Relaxed structures from a DFT study of interstitial O near the interface of amorphous Al2O3 on amorphous InGaZnO4

They can include metastable forms and reference structures, such as a clean host or a free molecule. Learned potentials proposed many of the starting structures, and made any amorphous part.

A periodic cell (Al52Ga20In20O159Zn20, charge -1, net moment 1 μB), relaxed in r2SCAN:
271
Lattice="11 0 0 0 11 0 0 0 25.6374" pbc="T T T"
O 7.555 9.481 0.191
O 0.275 9.909 0.217
Ga 8.277 3.735 0.321
In 2.54 3.926 0.49
O 5.657 7.179 0.62
Zn 6.958 0.262 0.7
Zn 3.555 0.531 0.696
Ga 5.673 5.285 1.029
In 9.392 9.093 1.028
O 8.936 5.334 1.053
In 3.538 7.486 1.091
O 1.359 7.713 1.139
O 5.838 3.215 1.151
In 10.919 6.133 1.178
O 3.821 5.351 1.308
O 3.056 2.191 1.64
O 9.064 2.671 1.633
O 3.317 9.808 1.611
O 0.373 0.958 1.723
Zn 10.97 2.888 1.66
Zn 1.437 9.643 1.847
O 0.907 4.479 2.174
O 5.795 0.319 2.321
O 8.744 10.626 2.398
O 9.601 7.556 2.506
Ga 5.756 2.142 2.587
O 6.361 5.537 2.793
Zn 8.406 5.815 2.924
Ga 10.311 0.308 3.064
O 4.176 7.635 3.096
Ga 2.838 2.039 3.45
O 0.345 9.731 3.487
In 4.225 9.852 3.52
Zn 8.857 2.893 3.563
O 0.953 6.69 3.735
O 7.131 2.131 3.825
Zn 4.847 4.69 3.841
O 4.561 2.719 3.886
Ga 1.232 4.841 4.011
Ga 10.664 7.987 3.965
In 7.287 10.896 4.066
O 2.883 0.373 4.177
O 9.361 4.611 4.207
O 6.047 9.255 4.226
O 1.523 2.966 4.29
Zn 2.765 7.117 4.303
In 5.938 7.211 4.264
O 10.065 1.454 4.474
O 3.107 5.182 4.561
O 7.858 6.869 4.956
Zn 1.544 10.243 5.041
O 2.878 8.858 5.117
O 5.979 4.494 5.445
O 8.668 10.057 5.427
Ga 5.938 2.532 5.541
O 6.143 0.658 5.706
Zn 0.282 2.852 5.771
O 10.566 8.109 5.766
In 8.154 4.931 5.895
O 0.868 4.875 5.973
O 4.93 6.918 6.122
O 7.695 2.789 6.316
In 9.723 0.514 6.42
In 2.889 4.15 6.446
In 8.564 8.201 6.509
O 4.319 2.501 6.648
Zn 0.203 6.511 6.718
O 0.715 10.715 6.71
Zn 2.967 1.019 7.048
In 3.755 8.341 6.954
O 1.729 2.515 7.201
O 10.067 2.462 7.212
Zn 5.588 5.5 7.309
O 9.316 6.262 7.331
O 4.084 10.425 7.321
O 1.67 7.691 7.616
In 6.346 10.848 7.578
O 6.998 8.822 7.746
O 7.284 4.503 7.86
Ga 0.763 9.314 7.903
O 8.416 0.385 8.083
O 4.011 4.611 8.175
In 8.127 2.546 8.416
Ga 4.491 2.75 8.595
O 6.113 1.838 8.66
O 10.092 9.054 8.68
In 0.348 2.964 8.839
Zn 8.557 5.516 9.009
O 4.154 8.353 9.053
O 3.389 1.183 9.206
O 5.938 6.186 9.224
Ga 3.876 10.252 9.233
O 1.927 9.775 9.343
O 9.43 3.798 9.586
Zn 2.219 7.653 9.594
In 6.302 8.197 9.63
O 10.967 1.136 9.775
O 5.721 10.363 9.78
In 9.369 10.879 9.919
O 1.766 3.875 10.007
Zn 1.69 0.487 10.202
Ga 4.651 5.307 10.2
O 8.318 7.056 10.227
Ga 9.979 7.893 10.178
O 4.61 3.434 10.407
O 0.486 6.92 10.398
Zn 6.16 1.215 10.543
O 8.099 1.44 10.57
O 3.187 6.423 10.738
Ga 2.955 2.977 11.194
O 9.752 9.367 11.328
In 9.212 2.821 11.632
In 1.275 5.33 11.576
O 2.238 1.399 11.773
O 3.377 9.372 11.819
O 5.438 5.931 11.938
Zn 7.504 6.234 11.927
Ga 4.236 7.505 11.945
O 5.892 8.498 11.959
O 10.964 3.7 12.145
O 5.256 1.21 12.225
O 8.156 4.504 12.379
Zn 5.006 10.325 12.392
O 2.869 4.226 12.522
O 10.148 1.142 12.832
Ga 0.972 1.295 13.09
Ga 9.794 8.907 13.11
O 8.303 7.712 13.21
Ga 2.291 9.118 13.319
Zn 4.394 4.91 13.374
O 0.559 8.255 13.419
O 3.28 7.351 13.488
Ga 5.941 2.036 13.681
O 0.636 5.572 13.66
Ga 6.699 8.424 13.75
O 7.788 2.181 13.819
Al 0.007 3.974 13.893
O 1.523 10.75 13.929
O 5.886 3.845 13.986
Al 7.776 4.047 14.041
O 6.265 10.18 14.061
O 1.019 2.615 14.35
Al 0.67 6.959 14.647
O 9.49 9.906 14.598
In 9.31 1.042 14.796
O 9.488 3.858 14.833
O 7.476 5.563 15.026
O 3.122 9.227 15.096
O 5.747 7.601 15.209
O 4.145 5.689 15.328
Al 3.67 7.503 15.308
O 5.319 1.439 15.367
O 10.224 7.216 15.604
O 1.998 6.767 15.743
Al 1.956 10.429 15.663
Al 6.194 10.921 15.661
Al 5.84 5.669 15.814
O 3.078 3.397 15.856
Al 8.661 6.465 16.032
Al 1.404 2.53 16.11
Al 2.499 5.053 16.109
Al 9.839 8.954 16.066
O 7.834 0.276 16.229
O 2.244 0.999 16.308
O 10.539 1.869 16.435
Al 4.6 2.74 16.414
O 0.708 4.264 16.381
O 8.199 8.214 16.36
O 0.474 9.653 16.38
Al 9.85 3.572 16.668
O 5.753 4.079 16.762
O 5.538 9.745 16.787
Al 6.517 8.204 16.921
O 8.077 2.781 17.216
O 8.92 5.125 17.19
O 3.978 7.669 17.288
O 6.637 6.377 17.359
Al 7.287 4.291 17.613
O 2.732 10.157 17.692
Al 7.906 1.133 17.774
Al 4.202 9.313 17.846
O 4.3 1.911 17.929
O 2.604 5.223 17.879
O 1.538 2.536 18.106
Al 0.986 9.571 18.092
Al 2.634 1.041 18.155
Al 2.76 6.888 18.342
O 10.282 3.478 18.521
Al 1.129 4.32 18.486
O 6.49 0.519 18.647
O 1.381 7.937 18.563
O 10.183 9.075 18.557
Al 10.889 1.784 18.696
O 6.749 8.492 18.703
O 9.328 0.795 18.759
O 0.093 5.744 18.833
O 0.863 0.183 18.854
Al 7.197 6.772 19.134
Al 9.454 5.027 19.212
O 7.458 4.717 19.322
O 8.931 6.816 19.34
Al 10.689 7.418 19.264
Al 5.118 1.492 19.474
O 4.556 9.335 19.632
Al 9.48 10.282 19.66
Al 6.384 9.953 19.789
O 3.341 0.867 19.893
O 3.459 6.758 19.963
O 1.829 4.265 20.297
O 5.944 6.376 20.337
O 5.986 2.784 20.448
O 0.428 1.891 20.486
O 7.992 10.163 20.515
Al 0.968 0.179 20.74
Al 6.145 4.608 20.769
Al 4.846 7.751 20.757
O 2.06 9.739 20.845
O 5.57 0.334 20.88
O 9.771 4.695 20.942
Al 2.931 5.458 21.024
O 0.111 7.451 20.99
Al 3.753 10.448 20.957
O 10.438 10.347 21.095
Al 1.292 3.025 21.444
O 6.207 8.759 21.458
O 4.36 4.552 21.601
Al 6.59 1.645 21.819
Al 0.063 5.766 21.812
Al 1.663 8.156 21.769
O 3.616 8.266 22.014
Al 7.585 9.608 22.142
O 8.256 2.329 22.243
O 1.838 6.273 22.154
O 7.179 4.847 22.283
Al 8.861 4.187 22.383
O 2.677 2.451 22.473
O 1.003 0.428 22.554
O 0.451 3.986 22.637
O 3.863 10.938 22.76
Al 4.127 3.365 22.901
Al 10.604 10.221 22.885
O 6.975 0.092 23.01
O 9.051 9.066 22.998
O 5.599 2.398 23.117
O 9.779 5.932 23.083
Al 2.466 0.861 23.311
O 0.755 8.826 23.272
O 5.01 6.423 23.558
Al 4.129 7.892 23.64
Al 6.566 5.75 23.688
Al 5.339 10.819 23.749
Al 9.265 7.448 23.764
Al 8.703 1.724 23.868
O 9.991 0.528 24.185
O 9.306 3.536 24.189
O 7.56 7.157 24.184
O 5.341 9.111 24.241
Al 0.087 3.945 24.328
O 4.035 3.468 24.669
O 2.813 8.022 24.772
O 2.151 0.551 24.975
Al 5.696 2.636 25.011
Al 1.029 8.376 25.015
O 6.673 4.594 25.066
O 5.187 0.808 25.223
O 7.5 1.952 25.174
O 0.976 5.162 25.211
O 10.249 7.658 25.226
Al 6.54 8.217 25.196
O 0.573 2.585 25.343
Al 0.439 0.748 25.5

A periodic cell (Al52Ga20In20O159Zn20, charge +2), relaxed in r2SCAN:
271
Lattice="11 0 0 0 11 0 0 0 25.6374" pbc="T T T"
O 7.571 9.435 0.228
Ga 8.322 3.688 0.312
O 0.309 9.875 0.267
In 2.568 3.873 0.474
Zn 6.945 0.21 0.646
Zn 3.585 0.452 0.693
O 5.687 7.132 0.662
Ga 5.798 5.261 1.025
In 9.416 9.049 1.039
O 8.964 5.278 1.108
In 3.579 7.441 1.117
O 5.905 3.172 1.164
In 10.938 6.103 1.18
O 1.398 7.656 1.158
O 3.918 5.226 1.456
O 3.106 2.15 1.622
O 9.092 2.611 1.626
Zn 10.985 2.866 1.636
O 3.369 9.719 1.62
O 0.45 0.953 1.757
Zn 1.482 9.573 1.868
O 0.936 4.437 2.188
O 5.819 0.232 2.326
O 8.835 10.561 2.442
Ga 5.849 2.061 2.561
O 9.586 7.523 2.553
O 6.392 5.441 2.867
Zn 8.449 5.76 2.975
Ga 10.39 0.278 3.078
O 4.235 7.518 3.143
Ga 2.81 1.963 3.401
Zn 4.508 4.721 3.36
Zn 8.842 2.837 3.529
O 0.408 9.706 3.518
In 4.313 9.749 3.506
O 0.945 6.699 3.729
O 7.205 1.932 3.816
O 4.589 2.699 3.83
Ga 1.19 4.851 3.999
Ga 10.659 7.99 3.994
In 7.375 10.744 4.046
O 2.978 0.318 4.138
O 9.476 4.508 4.204
O 6.129 9.122 4.236
Zn 2.741 7.135 4.306
O 1.652 2.974 4.38
In 6.002 7.063 4.385
O 10.138 1.432 4.498
O 3.077 5.203 4.548
Zn 1.624 10.22 5.03
O 7.938 6.732 5.132
O 2.957 8.838 5.141
Ga 5.482 2.111 5.419
O 6.609 3.686 5.488
O 5.691 4.695 5.541
O 8.727 10.038 5.501
Zn 0.157 2.87 5.665
O 6.242 0.53 5.755
O 10.615 8.122 5.801
O 0.791 4.899 5.934
In 8.674 4.91 6.078
In 2.785 4.064 6.343
O 5.021 6.93 6.277
In 9.724 0.565 6.453
O 4.051 2.312 6.576
In 8.629 8.202 6.615
O 0.796 10.782 6.713
Zn 0.35 6.578 6.77
O 9.582 2.797 6.915
In 3.784 8.354 7.012
Zn 2.636 0.936 7.175
O 1.439 2.563 7.211
O 4.04 10.426 7.386
Zn 5.647 5.518 7.467
O 9.508 6.305 7.506
O 1.715 7.747 7.65
O 7.37 4.558 7.745
In 6.3 10.807 7.673
O 7.046 8.824 7.863
Ga 0.756 9.35 7.911
O 3.989 4.521 8.005
O 8.369 0.505 8.063
In 8.016 2.624 8.497
Ga 4.364 2.735 8.55
O 6.032 1.905 8.567
O 10.055 9.102 8.624
In 0.203 3.126 8.818
Zn 8.513 5.555 9.078
O 4.152 8.365 9.139
O 3.275 1.225 9.159
O 5.872 6.134 9.31
Ga 3.818 10.26 9.301
O 10.872 1.15 9.431
O 1.881 9.81 9.376
O 9.377 3.833 9.632
Zn 2.2 7.67 9.643
In 6.276 8.197 9.713
O 5.668 10.444 9.806
In 9.293 10.949 9.931
O 1.671 3.919 10.028
Zn 1.543 0.572 10.107
Ga 9.947 7.941 10.138
O 8.272 7.105 10.245
O 4.522 3.427 10.372
Ga 4.631 5.288 10.374
O 0.445 6.957 10.382
Zn 6.068 1.3 10.537
O 8.018 1.537 10.54
O 3.154 6.423 10.779
Ga 2.867 2.993 11.189
O 9.714 9.419 11.284
In 1.192 5.358 11.604
O 2.124 1.408 11.69
In 9.139 2.828 11.752
O 3.373 9.396 11.812
O 5.411 5.939 12.014
Zn 7.528 6.315 12.003
Ga 4.202 7.544 11.966
O 5.882 8.5 11.953
O 5.182 1.251 12.222
O 10.887 3.737 12.254
O 8.095 4.556 12.38
Zn 4.982 10.356 12.421
O 2.851 4.248 12.514
O 10.104 1.086 12.747
Ga 0.922 1.256 13.059
Ga 9.789 8.977 13.085
O 8.293 7.782 13.204
Ga 2.277 9.142 13.318
Zn 4.337 4.92 13.449
O 0.536 8.296 13.387
O 3.25 7.376 13.498
O 0.612 5.629 13.635
Ga 5.914 2.055 13.669
O 7.774 2.203 13.715
Ga 6.689 8.466 13.78
O 1.519 10.76 13.923
O 5.868 3.864 13.99
Al 0.051 4.025 14.066
Al 7.742 4.086 14.052
O 6.233 10.219 14.057
O 1.013 2.555 14.301
Al 0.65 7.012 14.633
O 9.483 9.958 14.583
In 9.285 1.084 14.779
O 9.421 3.822 14.827
O 7.463 5.609 15.022
O 3.129 9.259 15.088
O 5.737 7.634 15.22
O 4.13 5.722 15.332
Al 3.65 7.535 15.322
O 5.314 1.48 15.36
O 10.205 7.254 15.59
O 1.976 6.805 15.733
Al 1.961 10.45 15.667
Al 6.17 10.954 15.67
O 3.072 3.43 15.825
Al 5.83 5.724 15.831
Al 8.645 6.509 16.044
Al 9.833 8.994 16.045
Al 1.41 2.539 16.066
O 0.658 4.285 16.06
Al 2.443 5.076 16.076
O 7.816 0.33 16.21
O 2.257 1.022 16.301
O 10.536 1.89 16.419
Al 4.594 2.784 16.41
O 8.192 8.268 16.352
O 0.47 9.676 16.372
Al 9.82 3.585 16.656
O 5.754 4.122 16.758
O 5.531 9.77 16.799
Al 6.524 8.245 16.939
O 8.082 2.815 17.227
O 8.934 5.159 17.186
O 3.963 7.678 17.288
O 6.66 6.413 17.363
Al 7.288 4.329 17.613
O 2.728 10.174 17.682
Al 7.905 1.16 17.772
O 2.512 5.227 17.849
O 4.304 1.952 17.924
Al 4.192 9.323 17.853
Al 2.641 1.071 18.14
O 1.535 2.589 18.057
Al 0.982 9.591 18.085
Al 2.741 6.888 18.334
O 10.321 3.519 18.49
O 6.494 0.542 18.647
Al 1.166 4.308 18.647
O 1.376 7.955 18.569
O 10.191 9.101 18.572
Al 10.896 1.8 18.672
O 6.757 8.514 18.718
O 0.878 0.212 18.841
O 9.334 0.822 18.752
O 0.126 5.748 18.924
Al 7.209 6.798 19.148
Al 9.454 5.042 19.222
O 7.477 4.745 19.324
O 8.951 6.836 19.345
Al 10.698 7.449 19.275
Al 5.13 1.527 19.466
O 4.557 9.35 19.638
Al 9.486 10.312 19.664
Al 6.391 9.979 19.795
O 3.344 0.904 19.882
O 3.469 6.742 19.942
O 1.895 4.233 20.344
O 5.961 6.391 20.354
O 0.454 1.916 20.465
O 6.005 2.803 20.456
O 8.001 10.185 20.522
Al 0.986 0.194 20.729
Al 4.851 7.766 20.747
Al 6.168 4.622 20.779
O 5.573 0.358 20.879
O 9.777 4.691 20.948
O 2.09 9.757 20.861
Al 3.773 10.496 20.939
Al 2.969 5.468 21.047
O 0.123 7.468 21.013
O 10.459 10.355 21.094
Al 1.326 2.99 21.487
O 6.205 8.78 21.47
O 4.391 4.57 21.636
Al 6.607 1.649 21.818
Al 0.061 5.753 21.823
Al 1.695 8.175 21.786
O 3.62 8.197 22.032
O 1.826 6.269 22.141
Al 7.608 9.6 22.141
O 8.282 2.312 22.252
O 7.207 4.833 22.292
Al 8.881 4.153 22.39
O 1.016 0.461 22.547
O 2.713 2.447 22.52
O 0.459 3.97 22.642
O 3.881 10.912 22.757
Al 4.163 3.37 22.922
Al 10.63 10.221 22.884
O 6.998 0.08 23.018
O 9.077 9.052 22.997
O 5.628 2.393 23.131
O 9.798 5.917 23.102
Al 2.49 0.836 23.32
O 0.794 8.839 23.292
O 5.04 6.39 23.639
Al 6.605 5.731 23.696
Al 4.151 7.855 23.655
Al 5.359 10.782 23.736
Al 9.287 7.438 23.772
Al 8.724 1.677 23.867
O 10.023 0.494 24.209
O 9.337 3.502 24.21
O 7.59 7.136 24.208
Al 0.117 3.912 24.334
O 5.352 9.083 24.268
O 4.089 3.479 24.697
O 2.839 7.961 24.799
O 2.18 0.497 24.982
Al 5.73 2.599 25.012
Al 1.062 8.352 25.028
O 6.734 4.574 25.083
O 5.206 0.774 25.221
O 7.524 1.912 25.176
O 1.018 5.122 25.23
O 10.282 7.629 25.239
Al 6.552 8.181 25.21
O 0.62 2.552 25.349
Al 0.476 0.709 25.518

A periodic cell (Al52Ga20In20O159Zn20), relaxed in r2SCAN:
271
Lattice="11 0 0 0 11 0 0 0 25.6374" pbc="T T T"
O 7.569 9.43 0.205
O 0.306 9.87 0.249
Ga 8.325 3.699 0.312
In 2.587 3.887 0.508
O 5.657 7.131 0.613
Zn 6.935 0.196 0.66
Zn 3.596 0.448 0.712
Ga 5.781 5.261 1.033
In 9.413 9.04 1.03
O 8.982 5.292 1.073
In 3.57 7.433 1.129
O 1.391 7.657 1.149
O 5.895 3.157 1.159
In 10.948 6.099 1.188
O 3.921 5.235 1.482
O 3.086 2.142 1.629
O 9.104 2.634 1.619
Zn 10.997 2.858 1.641
O 3.338 9.709 1.615
O 0.421 0.937 1.742
Zn 1.458 9.576 1.871
O 0.942 4.432 2.183
O 5.729 0.203 2.276
O 8.806 10.544 2.418
Ga 5.844 2.026 2.546
O 9.584 7.521 2.538
O 6.439 5.496 2.804
Zn 8.445 5.765 2.952
Ga 10.35 0.281 3.067
O 4.239 7.543 3.145
Ga 2.836 1.978 3.422
Zn 8.82 2.86 3.532
Zn 4.632 4.71 3.5
O 0.37 9.705 3.505
In 4.285 9.758 3.506
O 7.252 1.833 3.708
O 0.932 6.695 3.705
O 4.615 2.676 3.826
Ga 1.197 4.851 4.001
Ga 10.644 7.981 3.994
O 2.945 0.32 4.139
In 7.365 10.736 4.069
O 9.478 4.521 4.205
Zn 2.739 7.132 4.298
O 6.087 9.156 4.295
O 1.642 2.973 4.367
In 5.985 7.067 4.421
O 10.13 1.433 4.485
O 3.057 5.207 4.53
Zn 1.574 10.234 5.025
O 7.946 6.787 5.102
O 2.897 8.845 5.123
O 6.694 3.776 5.273
Ga 5.609 2.251 5.431
O 5.655 4.818 5.426
O 8.739 10.028 5.496
Zn 0.165 2.884 5.665
O 6.345 0.65 5.802
O 10.618 8.118 5.798
O 0.805 4.899 5.944
In 8.536 4.915 6.036
In 2.814 4.097 6.349
O 4.987 7.001 6.283
In 9.714 0.568 6.449
O 4.125 2.369 6.564
In 8.628 8.203 6.62
O 0.77 10.783 6.716
Zn 0.312 6.562 6.774
O 9.643 2.741 6.945
In 3.739 8.387 6.995
Zn 2.702 0.976 7.134
O 1.485 2.557 7.192
Zn 5.605 5.531 7.439
O 4.048 10.459 7.359
O 9.462 6.305 7.481
O 1.689 7.748 7.661
In 6.308 10.834 7.677
O 7.375 4.515 7.76
O 7.059 8.855 7.874
Ga 0.751 9.36 7.919
O 3.96 4.544 8.041
O 8.38 0.499 8.085
In 8.033 2.625 8.494
O 6.04 1.912 8.598
Ga 4.385 2.771 8.552
O 10.06 9.102 8.646
In 0.212 3.12 8.785
Zn 8.457 5.558 9.06
O 4.138 8.394 9.116
O 3.293 1.246 9.154
O 5.907 6.149 9.333
Ga 3.821 10.286 9.278
O 1.889 9.834 9.368
O 10.875 1.17 9.48
O 9.396 3.844 9.63
Zn 2.218 7.672 9.643
In 6.258 8.194 9.696
O 5.66 10.453 9.817
In 9.302 10.948 9.945
O 1.673 3.915 10.012
Zn 1.563 0.598 10.099
Ga 9.956 7.932 10.152
O 8.291 7.101 10.257
O 4.542 3.441 10.39
Ga 4.671 5.306 10.387
O 0.467 6.969 10.408
Zn 6.072 1.322 10.546
O 8.027 1.537 10.558
O 3.177 6.431 10.783
Ga 2.871 3.008 11.179
O 9.724 9.415 11.3
In 1.2 5.344 11.602
O 2.149 1.41 11.697
In 9.173 2.854 11.715
O 3.368 9.387 11.829
Zn 7.517 6.294 11.987
Ga 4.206 7.533 11.987
O 5.878 8.514 11.96
O 5.417 5.954 12.055
O 5.194 1.248 12.237
O 10.931 3.706 12.245
O 8.094 4.538 12.384
Zn 4.989 10.354 12.396
O 2.839 4.24 12.518
O 10.104 1.088 12.756
Ga 0.925 1.275 13.048
Ga 9.784 8.967 13.094
O 8.293 7.77 13.216
Ga 2.274 9.138 13.325
Zn 4.333 4.899 13.447
O 0.532 8.293 13.411
O 3.237 7.376 13.514
Ga 5.913 2.049 13.69
O 0.607 5.618 13.651
O 7.768 2.19 13.754
Ga 6.683 8.455 13.77
O 1.516 10.765 13.921
O 5.862 3.852 14.027
Al 0.051 4.004 14.034
Al 7.743 4.067 14.049
O 6.238 10.208 14.065
O 0.999 2.54 14.33
Al 0.65 6.999 14.645
O 9.484 9.952 14.594
In 9.296 1.084 14.78
O 9.436 3.81 14.831
O 7.469 5.591 15.029
O 3.117 9.253 15.107
O 5.736 7.62 15.219
O 4.123 5.713 15.345
Al 3.642 7.526 15.329
O 5.31 1.46 15.379
O 10.206 7.247 15.604
Al 1.946 10.452 15.659
Al 6.178 10.941 15.673
O 3.072 3.417 15.837
Al 5.829 5.697 15.819
O 1.972 6.795 15.753
Al 8.644 6.499 16.048
Al 1.407 2.531 16.082
O 0.664 4.274 16.113
Al 2.446 5.064 16.089
Al 9.831 8.986 16.054
O 7.823 0.315 16.219
O 2.253 1.011 16.315
Al 4.595 2.772 16.418
O 8.189 8.257 16.36
O 0.468 9.673 16.38
O 10.536 1.877 16.456
Al 9.833 3.582 16.659
O 5.748 4.11 16.775
O 5.531 9.758 16.799
Al 6.515 8.226 16.933
O 8.079 2.806 17.231
O 8.932 5.148 17.188
O 3.965 7.672 17.296
O 6.657 6.398 17.36
Al 7.288 4.321 17.615
O 2.731 10.171 17.706
Al 7.904 1.152 17.775
O 4.301 1.943 17.935
O 2.53 5.217 17.861
Al 4.192 9.317 17.855
O 1.539 2.581 18.071
Al 0.986 9.585 18.092
Al 2.638 1.062 18.151
Al 2.741 6.881 18.34
O 10.316 3.511 18.5
O 6.491 0.531 18.647
Al 1.156 4.31 18.633
O 1.381 7.95 18.573
O 10.193 9.094 18.576
Al 10.889 1.793 18.66
O 6.747 8.501 18.715
O 0.87 0.207 18.844
O 9.326 0.815 18.763
O 0.12 5.749 18.89
Al 7.208 6.787 19.145
Al 9.461 5.044 19.216
O 7.474 4.737 19.325
O 8.945 6.831 19.341
Al 10.699 7.438 19.285
Al 5.128 1.513 19.473
O 4.555 9.342 19.641
Al 9.487 10.304 19.667
Al 6.388 9.966 19.795
O 3.341 0.894 19.893
O 3.467 6.738 19.951
O 1.882 4.237 20.343
O 5.958 6.381 20.351
O 0.45 1.912 20.466
O 6.01 2.791 20.454
O 7.999 10.169 20.517
Al 0.98 0.194 20.733
Al 6.17 4.612 20.778
Al 4.851 7.755 20.752
O 5.574 0.347 20.88
O 9.786 4.692 20.942
O 2.075 9.75 20.855
Al 3.761 10.476 20.944
O 0.117 7.466 21.014
Al 2.961 5.463 21.055
O 10.449 10.366 21.102
Al 1.317 2.993 21.483
O 6.209 8.767 21.464
O 4.388 4.554 21.623
Al 6.611 1.643 21.822
Al 0.07 5.766 21.816
Al 1.679 8.158 21.778
O 3.618 8.217 22.025
Al 7.606 9.594 22.14
O 1.838 6.261 22.161
O 8.285 2.31 22.253
O 7.212 4.828 22.288
Al 8.897 4.164 22.39
O 2.707 2.449 22.519
O 1.019 0.456 22.55
O 0.45 3.964 22.644
O 3.875 10.916 22.752
Al 4.159 3.369 22.924
Al 10.629 10.218 22.887
O 6.99 0.073 23.009
O 9.074 9.049 22.996
O 5.626 2.394 23.126
O 9.795 5.913 23.094
Al 2.489 0.841 23.326
O 0.793 8.837 23.289
O 5.04 6.388 23.584
Al 4.143 7.848 23.648
Al 6.601 5.724 23.692
Al 5.353 10.782 23.73
Al 9.286 7.433 23.767
Al 8.733 1.69 23.872
O 10.021 0.493 24.201
O 9.341 3.505 24.207
O 7.585 7.133 24.195
O 5.348 9.081 24.247
Al 0.127 3.908 24.341
O 4.087 3.48 24.696
O 2.837 7.951 24.794
O 2.186 0.493 24.987
Al 5.731 2.598 25.014
Al 1.062 8.347 25.023
O 6.726 4.573 25.08
O 5.201 0.775 25.205
O 7.525 1.908 25.172
O 1.03 5.116 25.232
O 10.282 7.626 25.228
Al 6.546 8.181 25.194
O 0.617 2.541 25.343
Al 0.477 0.704 25.517
